Relaxed structures from a DFT study of randomly placed Al atoms on Rh sites in RhAl (Pm-3m); 11.8 per 100 lattice sites, or 24% of the Rh sites

They can include metastable forms, forms that only their symmetry keeps from distorting, and reference structures, such as a clean host or a free molecule. Many lattices were held, and may come from another functional. Learned potentials proposed many of the starting structures, and made any amorphous part.

A periodic cell (131 Al and 81 Rh atoms), relaxed in PBEsol with the lattice free:
212
Lattice="-0.0362 -11.9763 5.9133 3.1 -5.9804 -11.8292 15.5549 3.0355 2.9485" pbc="T T T"
Rh 3.156 -5.955 -11.718
Al 4.802 -7.402 -10.406
Rh 9.349 -5.937 -8.955
Rh 6.186 -8.984 -8.93
Al 3.227 -8.921 -8.929
Rh 12.369 -5.933 -8.872
Rh 6.289 -5.966 -8.788
Rh 2.83 -6.224 -8.66
Al 7.922 -7.544 -7.572
Al 4.682 -13.505 -7.48
Al 4.69 -10.535 -7.464
Al 7.78 -10.471 -7.512
Al 4.782 -7.467 -7.469
Al 4.549 -4.55 -7.521
Al 10.85 -4.525 -7.459
Al 16.982 -4.53 -7.452
Al 7.893 -4.431 -7.484
Al 10.792 -7.482 -7.44
Al 13.807 -7.432 -7.408
Al 13.962 -4.515 -7.39
Rh 6.261 -14.966 -5.953
Rh 9.276 -12.042 -6.047
Rh 12.271 -9.092 -5.959
Al 2.977 -6.142 -6.016
Al 12.369 -11.97 -5.947
Rh 6.218 -11.807 -5.942
Al 6.254 -9 -5.923
Rh 9.249 -8.992 -5.947
Rh 3.283 -8.907 -5.927
Rh 18.602 -8.898 -5.923
Al 6.369 -5.982 -5.931
Rh 9.225 -5.969 -5.944
Rh 12.329 -5.968 -5.944
Rh 12.139 -2.968 -5.882
Al 9.457 -2.899 -5.891
Al 15.69 -2.777 -5.929
Al 15.64 -8.861 -5.813
Rh 15.359 -6.183 -5.82
Al 6.048 -3.107 -5.823
Rh 3.288 -14.765 -5.732
Al 3.277 -12.064 -5.728
Rh 3.4 -2.94 -5.739
Al 13.843 -4.37 -4.554
Al 7.696 -13.447 -4.456
Al 13.644 -7.564 -4.546
Al 10.812 -7.492 -4.474
Al 17.319 -1.1 -4.541
Al 4.76 -16.499 -4.448
Al 7.678 -16.453 -4.391
Al 10.867 -16.397 -4.449
Al 13.946 -13.587 -4.397
Al 10.824 -13.483 -4.435
Al 5.041 -13.37 -4.425
Al 7.84 -10.486 -4.444
Al 10.757 -10.474 -4.43
Al 13.905 -10.384 -4.428
Al 7.925 -7.534 -4.355
Al 16.899 -4.715 -4.447
Al 10.896 -4.558 -4.368
Al 1.606 -4.29 -4.408
Al 13.806 -1.424 -4.441
Al 17.169 -10.485 -4.281
Al 4.702 -10.412 -4.261
Al 4.701 -7.519 -4.322
Al 17.281 -7.45 -4.308
Al 4.564 -4.699 -4.311
Al 7.854 -4.469 -4.349
Al 10.93 -1.347 -4.33
Al 3.325 -14.622 -3.078
Rh 12.515 -11.959 -3.089
Rh 15.404 -8.846 -3.07
Al 15.238 -6.194 -3.06
Rh 3.146 -12.014 -3.02
Rh 6.321 -8.955 -2.967
Rh 12.345 -8.972 -2.954
Rh 6.331 -6.04 -3.033
Rh 9.364 -6.001 -2.966
Rh 12.481 -5.974 -2.954
Rh 6.145 -3.084 -2.952
Rh 9.331 -2.956 -3.025
Al 15.625 -2.829 -2.986
Rh 12.347 -14.979 -2.94
Rh 9.269 -14.818 -2.948
Rh 6.363 -11.885 -2.877
Rh 9.367 -9.034 -2.905
Rh 3.049 -8.895 -2.946
Al 2.856 -6.164 -2.872
Rh 12.423 -2.947 -2.874
Al 3.259 -2.835 -2.914
Rh 6.12 -14.935 -2.779
Rh 15.502 -14.819 -2.772
Al 15.368 -12.077 -2.834
Al 9.193 -12.014 -2.825
Al 16.971 -4.714 -1.574
Al 10.816 -4.523 -1.557
Al 10.761 -1.408 -1.556
Al 10.962 -13.376 -1.546
Al 1.507 -10.509 -1.532
Al 10.913 -10.448 -1.459
Al 16.882 -10.383 -1.461
Al 10.899 -7.445 -1.485
Al 4.708 -4.691 -1.515
Al 7.845 -4.522 -1.514
Al 1.422 -4.402 -1.454
Al 13.94 -4.437 -1.469
Al 4.801 -1.328 -1.477
Al 13.709 -13.544 -1.391
Al 17.333 -13.335 -1.441
Al 4.73 -13.203 -1.357
Al 4.652 -10.414 -1.442
Al 13.863 -10.379 -1.435
Al 7.735 -10.337 -1.363
Al 1.327 -7.657 -1.439
Al 4.765 -7.551 -1.437
Al 13.793 -7.553 -1.38
Al 7.788 -7.467 -1.435
Al 17.096 -7.483 -1.441
Al 7.825 -1.523 -1.443
Al 1.454 -1.432 -1.442
Al 13.988 -1.433 -1.449
Al 7.615 -13.469 -1.332
Rh 2.983 -6.06 -0.219
Rh 3.184 -2.984 -0.233
Rh 15.751 -2.964 -0.169
Rh 9.349 -11.978 -0.085
Rh 15.352 -12.043 -0.136
Rh 2.976 -8.992 -0.061
Rh 15.419 -6.021 -0.134
Rh 6.258 0.248 -0.134
Rh 3.012 -11.945 -0.008
Rh 12.353 -11.91 0.013
Rh 9.419 -8.917 -0.012
Rh 15.459 -8.932 -0.017
Rh 9.373 -5.988 -0.025
Rh 12.387 -5.858 0.028
Al 6.174 -3.121 0.006
Rh 9.455 -2.988 -0.011
Al 12.282 -2.968 0.009
Rh 3.142 0.01 -0.047
Rh 9.355 0.077 -0.004
Rh 15.493 0.105 -0.031
Rh 12.368 -8.963 0.057
Rh 6.221 -8.927 0.072
Rh 6.283 -5.945 0.121
Al 12.429 0.088 0.06
Rh 6.3 -11.831 0.186
Al 1.612 -4.561 1.348
Al 1.439 -13.442 1.397
Al 4.531 -10.401 1.423
Al 7.92 -10.309 1.409
Al 1.472 -7.507 1.443
Al 4.509 -7.534 1.369
Al 7.871 -7.505 1.44
Al 4.435 -4.557 1.367
Al 7.954 -4.506 1.449
Al 14.064 -4.515 1.41
Al 4.638 -1.412 1.425
Al 7.777 -1.414 1.42
Al 14.155 -1.428 1.415
Al 7.733 -13.461 1.515
Al 4.697 -13.221 1.533
Al 1.466 -10.481 1.478
Al 10.855 -10.466 1.509
Al 13.966 -10.481 1.463
Al 17.033 -10.388 1.466
Al 10.917 -7.415 1.508
Al 13.907 -7.445 1.478
Al 10.778 -4.564 1.544
Al 10.682 -1.411 1.519
Al 10.865 1.585 1.571
Al 14.033 1.613 1.587
Rh 6.183 -3.063 2.679
Al 6.17 -6.019 2.8
Rh 15.509 -12.058 2.867
Rh 2.935 -12.031 2.936
Rh 9.192 -11.904 2.941
Rh 3.004 -8.98 2.882
Rh 12.446 -8.986 2.949
Rh 15.5 -8.965 2.893
Rh 9.382 -8.915 2.927
Rh 3.036 -6.013 2.868
Rh 15.461 -2.965 2.898
Al 12.488 -2.905 2.883
Rh 12.421 -0.138 2.856
Al 6.383 -11.698 2.976
Rh 6.155 -8.975 3.002
Rh 15.451 -6.036 2.955
Rh 9.264 -2.964 2.957
Rh 12.391 -11.91 3.096
Rh 9.334 -5.984 3.09
Rh 12.436 -5.861 3.088
Rh 15.602 0.094 3.076
Al 4.442 -10.483 4.308
Al 4.486 -7.438 4.347
Al 7.634 -4.422 4.349
Al 10.826 -10.387 4.419
Al 14.03 -10.403 4.381
Al 7.755 -7.523 4.355
Al 10.951 -7.539 4.363
Al 14.012 -7.547 4.383
Al 14.127 -4.458 4.401
Al 10.841 -4.372 4.417
Al 14.044 -1.384 4.418
Al 1.479 -10.451 4.455
Al 7.947 -10.319 4.491
Al 6.048 -8.978 5.794
Rh 12.452 -8.939 5.949
Rh 15.485 -8.936 5.919
Rh 9.383 -8.846 5.905
Al 12.494 -5.975 5.912
Rh 15.41 -5.981 5.952
Al 14.082 -7.496 7.508

A periodic cell (131 Al and 81 Rh atoms), relaxed in PBEsol with the lattice free:
212
Lattice="-2.9337 12.0591 6.1758 2.9472 -6.0762 12.452 14.6879 3.0183 0.0022" pbc="T T T"
Al 10.178 4.321 1.472
Al 13.15 4.259 1.518
Al 7.363 4.503 1.538
Al 1.572 1.398 1.59
Al 4.42 1.449 1.556
Al 7.254 1.531 1.685
Al 10.359 1.612 1.833
Al -0.034 3.066 2.929
Al 11.688 5.9 2.992
Rh 5.804 5.97 3.025
Rh 8.933 5.978 3.033
Rh 5.857 -0.037 3.091
Rh 5.868 3.051 3.085
Rh 2.869 3.22 3.09
Al 2.998 5.848 3.079
Rh 2.946 -0.004 3.182
Rh 8.795 3.026 3.189
Rh 14.696 3.104 3.17
Rh -0.167 5.865 3.162
Al 11.728 8.972 3.243
Rh 11.759 3.131 3.415
Al 4.379 7.663 4.335
Al 7.372 7.394 4.416
Al 1.424 -1.535 4.541
Al 4.411 1.569 4.477
Al 1.424 7.692 4.472
Al 10.315 10.833 4.501
Al 4.469 -1.539 4.582
Al 7.348 1.413 4.557
Al 10.2 1.439 4.649
Al 13.305 1.422 4.633
Al 1.446 1.589 4.599
Al 4.539 4.419 4.746
Al 1.393 4.507 4.734
Al 7.322 4.558 4.655
Al 10.312 7.281 4.731
Al -1.433 7.699 4.652
Al 10.15 4.463 4.822
Al 13.33 4.584 4.816
Al 13.21 7.387 4.83
Al 8.836 9.14 5.947
Rh 11.575 9.133 5.915
Al 5.844 9.04 6.018
Al 2.964 0.029 6.127
Rh 14.816 -0.029 6.144
Rh 0.074 6.183 6.09
Al 3.063 6.272 6.058
Rh 5.754 6.292 6.081
Rh 3.077 8.991 6.137
Al 11.763 14.889 6.14
Rh 8.735 0.004 6.151
Rh 5.706 0.096 6.226
Rh 11.752 0.14 6.213
Rh 14.837 2.959 6.211
Rh 8.755 6.034 6.24
Rh 0.046 9.096 6.166
Rh 0 11.979 6.215
Rh 3.104 12.003 6.17
Rh 11.657 12.196 6.219
Rh 8.587 2.929 6.259
Al 11.816 2.911 6.26
Al 5.848 12.091 6.29
Al 8.876 12.143 6.314
Al 5.92 2.759 6.388
Al 2.914 2.942 6.369
Rh 0.099 3.011 6.45
Rh 11.767 5.873 6.504
Al 13.147 7.819 7.495
Al 10.23 -1.43 7.602
Al 1.541 4.814 7.625
Al 10.235 7.634 7.624
Al -1.473 7.572 7.667
Al 7.306 7.564 7.741
Al 1.501 10.526 7.723
Al 1.433 -1.621 7.782
Al 4.441 -1.555 7.779
Al 7.253 -1.533 7.773
Al 10.22 1.423 7.814
Al 13.37 4.347 7.849
Al 10.14 4.396 7.798
Al 7.343 4.561 7.779
Al 4.522 4.675 7.786
Al 1.435 7.646 7.767
Al -1.389 10.476 7.828
Al 4.342 10.47 7.85
Al 1.446 1.323 7.906
Al 13.314 1.383 7.886
Al 4.471 7.589 7.915
Al 7.386 10.402 7.896
Al 10.38 10.444 7.86
Al 4.349 1.325 8.035
Al 7.406 1.257 7.961
Al 10.308 13.604 7.983
Rh 2.862 3.138 9.071
Al 0.039 3.298 9.066
Rh 5.89 2.963 9.164
Rh -0.037 5.958 9.215
Rh 2.955 6.074 9.247
Al 11.742 6.135 9.186
Rh 5.88 12 9.187
Rh 8.845 11.979 9.246
Rh 8.872 -2.903 9.327
Rh 11.767 2.949 9.251
Rh 11.743 8.843 9.335
Rh 2.936 9.011 9.337
Rh 11.779 11.977 9.278
Al 2.965 -3.18 9.399
Rh 5.757 -3.05 9.383
Rh 11.663 -0.199 9.382
Rh 14.764 -0.131 9.379
Rh 8.823 2.877 9.377
Rh 6.012 6.057 9.362
Al 8.79 6.138 9.431
Rh 8.823 8.898 9.406
Rh 0.009 8.973 9.388
Rh 5.886 9.023 9.423
Rh 5.758 -0.132 9.487
Rh 14.822 2.818 9.519
Al 2.862 -0.259 9.601
Al 8.958 -0.223 9.583
Al 1.499 1.742 10.722
Al 4.407 4.52 10.725
Al 13.254 4.638 10.673
Al 13.166 10.421 10.732
Al 13.192 1.317 10.829
Al 7.319 4.401 10.846
Al 1.49 4.621 10.844
Al 1.53 7.43 10.777
Al 7.312 1.469 10.885
Al 4.416 1.613 10.87
Al 10.318 4.41 10.87
Al 4.408 7.515 10.912
Al 4.371 10.547 10.88
Al 10.277 10.533 10.864
Al 7.361 10.566 10.879
Al 4.503 -4.599 11.033
Al 7.27 -1.659 10.995
Al 13.251 -1.577 11.008
Al 16.027 -1.637 11.018
Al 10.395 1.549 10.976
Al 7.268 7.616 11.018
Al 10.298 7.62 11.012
Al 13.311 7.592 10.984
Al 4.454 -1.667 11.118
Al 10.432 -1.71 11.133
Al 16.094 1.169 11.092
Rh 2.831 0.044 12.211
Al 14.698 3.171 12.204
Rh 8.857 -0.064 12.349
Rh 11.969 3.068 12.34
Rh 8.813 5.973 12.273
Rh 11.799 6.015 12.288
Al 0.002 8.925 12.335
Rh 14.685 -3.318 12.43
Rh 8.837 -3.153 12.447
Rh 8.791 2.977 12.419
Rh 2.968 5.937 12.391
Rh 5.868 5.902 12.382
Rh 14.817 6.026 12.436
Rh 0.038 6.135 12.43
Rh 2.844 9.016 12.393
Rh 11.78 9.063 12.426
Rh 5.895 -3.159 12.54
Rh 5.89 0.049 12.481
Rh 11.778 -0.036 12.477
Rh 5.819 9.087 12.451
Rh 8.812 9.079 12.503
Rh 11.739 -3.366 12.584
Al 5.84 3.013 12.612
Al 2.901 3.097 12.567
Rh 2.927 -3.201 12.684
Rh 14.673 -0.171 12.734
Al 4.375 -1.479 13.837
Al 16.122 1.611 13.832
Al 7.26 7.49 13.841
Al 10.333 7.457 13.803
Al 10.347 10.669 13.841
Al 7.435 -1.624 13.857
Al 7.476 1.428 13.948
Al 13.178 1.534 13.914
Al 10.338 4.475 13.876
Al 13.208 4.595 13.949
Al 13.251 7.565 13.921
Al 10.346 1.496 13.955
Al 7.461 4.608 13.977
Al 1.601 7.426 13.957
Al 4.406 7.585 13.98
Al 13.166 10.425 13.992
Al 4.306 1.283 14.059
Al 1.456 1.424 14.054
Al 1.388 4.678 14.056
Al 4.408 4.743 14.101
Rh 2.956 3.035 15.309
Rh 5.871 3.048 15.263
Al 8.82 9.096 15.305
Rh 14.725 6.045 15.418
Rh 11.747 6.075 15.371
Rh 8.823 6.168 15.377
Rh 8.859 3.01 15.472
Rh 5.903 6.117 15.512
Rh 11.63 9.038 15.471
Rh 2.976 6.074 15.61
Rh 11.894 2.99 15.681
Rh 0.038 6.148 15.661
Al 10.261 4.658 16.833
Al 7.292 4.53 16.87
Al 13.201 7.521 16.851
Al 1.57 4.411 16.981
Al 7.331 7.533 16.996
Al 10.256 7.524 16.97
Al 4.472 4.491 17.068
Al 4.447 7.493 17.097

A periodic cell (131 Al and 81 Rh atoms), relaxed in PBEsol with the lattice free:
212
Lattice="-0.0019 -5.9521 12.6151 -8.811 8.9126 6.3014 -11.7423 -8.9117 -3.144" pbc="T T T"
Al -10.221 -7.511 -1.607
Al -13.187 -7.327 -1.615
Rh -11.752 -8.878 -0.104
Rh -5.872 -2.813 -0.077
Al -11.75 -5.813 0.02
Rh -0.095 -0.034 0.034
Rh -14.521 -5.855 0.057
Rh -8.938 -5.902 0.084
Rh -8.802 -2.8 0.09
Al -7.243 -4.404 1.435
Al -13.275 -7.566 1.491
Al -10.321 -7.506 1.497
Al -16.052 -4.324 1.515
Al -13.205 -1.485 1.517
Al -13.334 -4.254 1.628
Al -10.243 -4.305 1.569
Al -4.437 -4.487 1.701
Al -1.366 -1.645 1.705
Al -4.431 1.714 1.723
Al -4.439 -1.759 1.775
Al -7.339 -1.697 1.804
Al -10.418 -1.585 1.768
Rh -5.868 -0.004 2.886
Rh -2.928 -0.013 2.876
Rh -8.804 0.07 2.951
Rh -8.929 -8.749 3.146
Rh -14.716 -6.043 3.055
Al -11.863 -5.885 3.129
Al -8.721 -5.95 3.059
Rh -11.752 -11.653 3.168
Rh -6.019 -5.962 3.154
Rh -8.813 -3.137 3.229
Rh -2.927 -3.08 3.2
Rh -17.569 -3.007 3.208
Rh -14.713 -2.849 3.222
Rh -17.448 -0.009 3.225
Al -14.729 0.009 3.174
Rh -11.856 0.049 3.165
Al -11.747 -8.943 3.341
Rh -11.792 -3.122 3.313
Rh -5.895 -3.099 3.325
Al -8.78 3.003 3.266
Rh -5.993 3.031 3.398
Al -4.352 1.376 4.535
Al -4.399 -1.467 4.589
Al -1.459 -1.464 4.576
Al -10.216 -1.429 4.607
Al -19.072 -1.495 4.736
Al -7.373 -1.499 4.661
Al -7.308 1.304 4.7
Al -13.355 4.618 4.692
Al -10.247 4.678 4.74
Al -7.29 -7.43 4.82
Al -10.197 -4.534 4.773
Al -4.38 -4.501 4.808
Al -13.413 -4.45 4.798
Al -13.232 -1.497 4.765
Al -10.278 1.283 4.755
Al -7.379 4.655 4.782
Al -10.235 -10.52 4.861
Al -10.225 -7.306 4.862
Al -13.284 -7.203 4.948
Al -7.276 -4.469 4.891
Al -16.133 -4.402 4.853
Al -16.179 -1.533 4.879
Al -13.241 1.379 4.855
Al -16.191 1.585 4.864
Al -13.219 -10.612 4.963
Rh -14.688 -8.891 6.131
Rh -11.739 -8.893 6.099
Rh -8.926 2.975 6.06
Al -5.76 3.007 6.13
Rh -8.816 -8.935 6.216
Rh -8.864 -2.921 6.214
Al -11.746 3.06 6.193
Rh -17.668 -2.963 6.333
Al -11.667 -2.958 6.274
Rh -5.818 -2.823 6.347
Rh -2.915 -2.728 6.26
Rh -17.628 -0.009 6.322
Rh -8.732 -0.019 6.318
Rh -14.552 3.023 6.264
Rh -8.787 -5.927 6.402
Rh -11.748 -5.761 6.374
Rh -14.674 -2.941 6.431
Rh -11.748 -0.136 6.37
Rh -14.684 -0.031 6.359
Rh -11.766 5.984 6.352
Rh -8.806 5.952 6.387
Rh -11.719 -12.073 6.524
Rh -5.851 -5.948 6.456
Al -5.814 -0.071 6.466
Al -2.957 0.008 6.479
Rh -14.684 -5.836 6.634
Al -13.195 -10.255 7.719
Al -10.215 -10.34 7.742
Al -7.369 -4.344 7.713
Al -16.227 -7.486 7.792
Al -13.136 -7.504 7.808
Al -7.407 -7.547 7.751
Al -4.296 -4.38 7.777
Al -19.098 -1.476 7.801
Al -16.089 1.449 7.787
Al -10.226 1.504 7.76
Al -7.411 1.608 7.808
Al -7.341 4.475 7.826
Al -10.294 -7.423 7.868
Al -16.25 -4.369 7.921
Al -1.517 -4.374 7.852
Al -7.423 -1.566 7.949
Al -10.167 -1.51 7.904
Al -16.182 -1.443 7.946
Al -13.257 1.531 7.891
Al -10.285 4.459 7.872
Al -10.241 -4.495 7.959
Al -13.167 -4.347 7.996
Al -13.28 -1.505 7.962
Al -4.379 -1.707 8.105
Al -4.371 1.758 8.084
Rh -5.891 0.058 9.136
Rh -5.895 -8.853 9.343
Al -5.928 -5.963 9.261
Rh -2.964 -6.012 9.307
Al -11.659 -11.798 9.385
Rh -11.739 -9.015 9.39
Rh -14.678 -8.931 9.386
Rh -8.818 -8.933 9.357
Rh -17.69 -5.989 9.441
Al -14.678 -6.016 9.402
Rh -11.807 -5.99 9.434
Rh -8.677 -5.906 9.412
Al -11.698 0.045 9.41
Rh -8.875 -11.889 9.532
Rh -5.979 -3.142 9.489
Rh -17.651 -2.894 9.461
Rh -11.653 -2.94 9.508
Rh -14.631 0.061 9.489
Rh -8.859 0.069 9.464
Rh -11.661 2.871 9.539
Rh -6.029 3.05 9.542
Rh -8.813 5.761 9.511
Rh -14.727 -2.967 9.555
Al -8.816 3.011 9.606
Al -8.744 -3.113 9.665
Rh -2.948 -3.076 9.736
Al -4.511 -1.34 10.844
Al -10.305 -7.462 10.911
Al -4.32 -7.506 10.898
Al -16.234 -1.38 10.898
Al -7.342 -10.391 11.035
Al -13.275 -10.281 11.004
Al -7.412 -7.526 10.951
Al -4.43 -4.642 11.006
Al -16.286 -4.536 10.951
Al -13.128 -4.498 11.009
Al -19.065 -4.343 11.002
Al -13.196 -1.497 10.981
Al -7.25 -1.416 11.043
Al -7.221 1.341 10.989
Al -10.139 -10.247 11.052
Al -16.186 -7.461 11.07
Al -13.145 -7.464 11.063
Al -10.345 -4.578 11.056
Al -1.511 -4.634 11.051
Al -10.239 -1.477 11.108
Al -10.311 1.415 11.123
Al -13.267 1.542 11.101
Al -7.26 -4.616 11.213
Al -10.339 4.552 11.176
Al -7.323 4.574 11.16
Al -14.791 -3.017 12.44
Al -3.051 -2.848 12.442
Rh -14.701 -5.9 12.514
Rh -8.742 -3.024 12.457
Rh -5.692 -2.956 12.513
Rh -11.771 -0.079 12.548
Rh -11.722 -8.953 12.605
Rh -14.673 -8.858 12.569
Rh -17.74 -5.969 12.577
Rh -17.525 -3.016 12.647
Rh -11.765 -3.005 12.553
Rh -14.705 -0.135 12.56
Rh -8.753 0.049 12.574
Rh -5.786 -0.02 12.608
Rh -11.673 2.945 12.631
Al -8.765 2.874 12.646
Rh -11.639 -5.995 12.659
Al -8.865 -6.079 12.806
Al -5.806 -6.137 12.761
Al -2.934 -6.12 12.802
Al -10.233 -1.527 14.047
Al -16.186 -7.432 14.1
Al -13.226 -4.491 14.062
Al -13.277 -1.526 14.124
Al -7.27 -1.511 14.081
Al -13.165 1.363 14.064
Al -16.189 -4.47 14.188
Al -10.339 -4.373 14.18
Al -7.267 -4.314 14.152
Al -10.363 1.342 14.169
Al -7.226 1.335 14.167
Al -18.963 -4.557 14.282
Al -16.159 -1.539 14.258
Al -4.459 -1.452 14.299
Rh -8.813 -0.045 15.62
Rh -11.763 -0.154 15.674
Al -8.737 2.936 15.67
Rh -14.618 -3.079 15.835
Al -11.845 -2.961 15.848
Rh -5.91 -0.001 15.814
Al -10.266 1.406 17.276
Al -7.313 1.469 17.47

A periodic cell (106 Al and 106 Rh atoms), relaxed in PBEsol with the lattice free:
212
Lattice="-0.0018 -11.881 5.9389 2.9741 -5.9461 -11.8898 14.8537 2.9722 2.9687" pbc="T T T"
Al 4.459 -7.431 -10.405
Rh 2.973 -8.916 -8.919
Rh 5.944 -8.916 -8.92
Rh 2.973 -5.945 -8.918
Rh 5.944 -5.945 -8.919
Rh 8.915 -5.945 -8.92
Rh 11.886 -5.945 -8.921
Al 4.458 -13.371 -7.435
Al 4.458 -10.4 -7.434
Al 7.429 -10.4 -7.435
Al 4.458 -7.43 -7.433
Al 7.429 -7.429 -7.434
Al 10.4 -7.429 -7.435
Al 13.371 -7.429 -7.436
Al 4.459 -4.459 -7.432
Al 7.429 -4.458 -7.433
Al 10.4 -4.458 -7.434
Al 13.371 -4.458 -7.435
Al 16.342 -4.459 -7.435
Rh 5.943 -14.856 -5.95
Rh 8.914 -11.886 -5.95
Rh 11.885 -11.885 -5.951
Rh 11.885 -8.915 -5.95
Rh 14.856 -8.915 -5.951
Rh 14.856 -5.944 -5.95
Rh 2.972 -14.856 -5.95
Rh 2.972 -11.886 -5.949
Rh 5.943 -11.886 -5.949
Rh 2.972 -8.915 -5.948
Rh 5.943 -8.915 -5.948
Rh 8.914 -8.915 -5.949
Rh 2.973 -5.944 -5.947
Rh 5.943 -5.944 -5.947
Rh 8.914 -5.944 -5.948
Rh 11.885 -5.944 -5.95
Rh 2.972 -2.974 -5.945
Rh 5.943 -2.973 -5.946
Rh 8.914 -2.973 -5.947
Rh 11.885 -2.973 -5.948
Rh 14.856 -2.974 -5.949
Al 4.457 -16.341 -4.465
Al 7.428 -16.341 -4.465
Al 4.457 -13.37 -4.463
Al 7.428 -13.37 -4.464
Al 10.399 -13.37 -4.465
Al 13.37 -13.37 -4.466
Al 4.458 -10.399 -4.462
Al 7.428 -10.399 -4.463
Al 10.399 -10.399 -4.464
Al 13.37 -10.399 -4.465
Al 16.341 -10.399 -4.466
Al 4.458 -7.428 -4.461
Al 7.428 -7.428 -4.462
Al 10.399 -7.428 -4.463
Al 13.37 -7.428 -4.464
Al 16.341 -7.428 -4.465
Al 1.487 -4.458 -4.46
Al 4.458 -4.458 -4.46
Al 7.429 -4.457 -4.461
Al 10.399 -4.457 -4.462
Al 13.37 -4.457 -4.463
Al 16.341 -4.457 -4.464
Al 10.4 -1.486 -4.461
Al 13.37 -1.487 -4.462
Al 16.341 -1.487 -4.463
Rh 2.971 -14.856 -2.978
Rh 5.942 -14.856 -2.979
Rh 8.913 -14.855 -2.98
Rh 11.884 -14.855 -2.981
Rh 14.855 -14.855 -2.982
Rh 2.971 -11.885 -2.977
Rh 5.942 -11.885 -2.978
Rh 8.913 -11.884 -2.978
Rh 11.884 -11.885 -2.98
Rh 14.855 -11.885 -2.981
Rh 2.971 -8.914 -2.976
Rh 5.942 -8.914 -2.976
Rh 8.913 -8.914 -2.977
Rh 11.884 -8.913 -2.978
Rh 14.855 -8.914 -2.979
Rh 2.971 -5.943 -2.975
Rh 5.942 -5.943 -2.975
Rh 8.913 -5.943 -2.976
Rh 11.884 -5.943 -2.978
Rh 14.855 -5.943 -2.979
Rh 2.972 -2.973 -2.974
Rh 5.942 -2.972 -2.975
Rh 8.914 -2.972 -2.976
Rh 11.884 -2.972 -2.977
Rh 14.855 -2.973 -2.978
Al 4.457 -13.369 -1.492
Al 7.428 -13.369 -1.492
Al 10.398 -13.368 -1.493
Al 13.369 -13.369 -1.494
Al 16.34 -13.369 -1.495
Al 1.486 -10.398 -1.49
Al 4.457 -10.398 -1.491
Al 7.428 -10.398 -1.491
Al 10.398 -10.398 -1.492
Al 13.369 -10.398 -1.493
Al 16.34 -10.398 -1.494
Al 1.486 -7.427 -1.489
Al 4.457 -7.427 -1.49
Al 7.428 -7.427 -1.49
Al 10.399 -7.427 -1.491
Al 13.369 -7.427 -1.492
Al 16.34 -7.427 -1.493
Al 1.486 -4.457 -1.488
Al 4.457 -4.456 -1.489
Al 7.428 -4.456 -1.489
Al 10.399 -4.456 -1.49
Al 13.37 -4.456 -1.491
Al 16.34 -4.456 -1.492
Al 1.486 -1.486 -1.487
Al 4.457 -1.485 -1.487
Al 7.428 -1.485 -1.488
Al 10.399 -1.485 -1.489
Al 13.37 -1.486 -1.49
Rh 2.97 -11.883 -0.005
Rh 5.942 -11.883 -0.006
Rh 8.912 -11.883 -0.007
Rh 11.883 -11.883 -0.008
Rh 14.854 -11.883 -0.009
Rh 2.971 -8.913 -0.004
Rh 5.941 -8.912 -0.005
Rh 8.912 -8.912 -0.006
Rh 11.883 -8.913 -0.007
Rh 14.854 -8.913 -0.008
Rh 2.97 -5.942 -0.003
Rh 5.942 -5.942 -0.004
Rh 8.912 -5.942 -0.005
Rh 11.883 -5.942 -0.006
Rh 14.854 -5.942 -0.007
Rh 2.971 -2.971 -0.002
Rh 5.941 -2.971 -0.003
Rh 8.912 -2.971 -0.004
Rh 11.883 -2.971 -0.005
Rh 14.854 -2.971 -0.006
Rh 0 -0.001 0
Rh 2.97 0 -0.001
Rh 5.941 0 -0.001
Rh 8.912 0 -0.003
Rh 11.883 0 -0.004
Rh 14.854 0 -0.004
Al 1.485 -13.368 1.481
Al 4.456 -13.368 1.48
Al 7.427 -13.367 1.479
Al 1.485 -10.397 1.482
Al 4.456 -10.397 1.481
Al 7.427 -10.397 1.48
Al 10.398 -10.397 1.479
Al 13.369 -10.397 1.478
Al 16.34 -10.397 1.478
Al 1.485 -7.426 1.483
Al 4.456 -7.426 1.482
Al 7.427 -7.426 1.481
Al 10.398 -7.426 1.48
Al 13.369 -7.426 1.479
Al 1.485 -4.455 1.484
Al 4.456 -4.455 1.483
Al 7.427 -4.455 1.482
Al 10.398 -4.455 1.481
Al 13.369 -4.455 1.48
Al 4.456 -1.484 1.484
Al 7.427 -1.484 1.483
Al 10.398 -1.484 1.482
Al 13.369 -1.484 1.482
Al 7.427 1.487 1.485
Al 10.398 1.487 1.484
Al 13.369 1.486 1.483
Rh 2.969 -11.882 2.966
Rh 5.941 -11.882 2.966
Rh 8.912 -11.882 2.965
Rh 11.882 -11.882 2.963
Rh 14.853 -11.882 2.963
Rh 2.97 -8.912 2.968
Rh 5.94 -8.911 2.967
Rh 8.911 -8.911 2.966
Rh 11.882 -8.911 2.965
Rh 14.853 -8.912 2.964
Rh -0.001 -5.941 2.969
Rh 2.97 -5.941 2.969
Rh 5.941 -5.941 2.968
Rh 8.911 -5.941 2.967
Rh 11.883 -5.941 2.966
Rh 14.853 -5.941 2.965
Rh 5.941 -2.97 2.969
Rh 8.912 -2.97 2.968
Rh 11.882 -2.97 2.967
Rh 14.853 -2.97 2.966
Rh 11.883 0.001 2.968
Rh 14.853 0 2.967
Al 13.368 -10.396 4.45
Al 1.484 -10.396 4.453
Al 4.455 -10.396 4.453
Al 7.426 -10.395 4.452
Al 10.397 -10.396 4.451
Al 4.455 -7.425 4.454
Al 7.426 -7.425 4.453
Al 10.397 -7.425 4.452
Al 13.368 -7.425 4.451
Al 7.426 -4.454 4.454
Al 10.397 -4.454 4.453
Al 13.368 -4.454 4.452
Al 13.368 -1.483 4.453
Rh 5.94 -8.91 5.938
Rh 8.911 -8.91 5.937
Rh 11.881 -8.911 5.936
Rh 14.853 -8.911 5.935
Rh 11.882 -5.94 5.937
Rh 14.852 -5.94 5.937
Al 13.367 -7.424 7.423
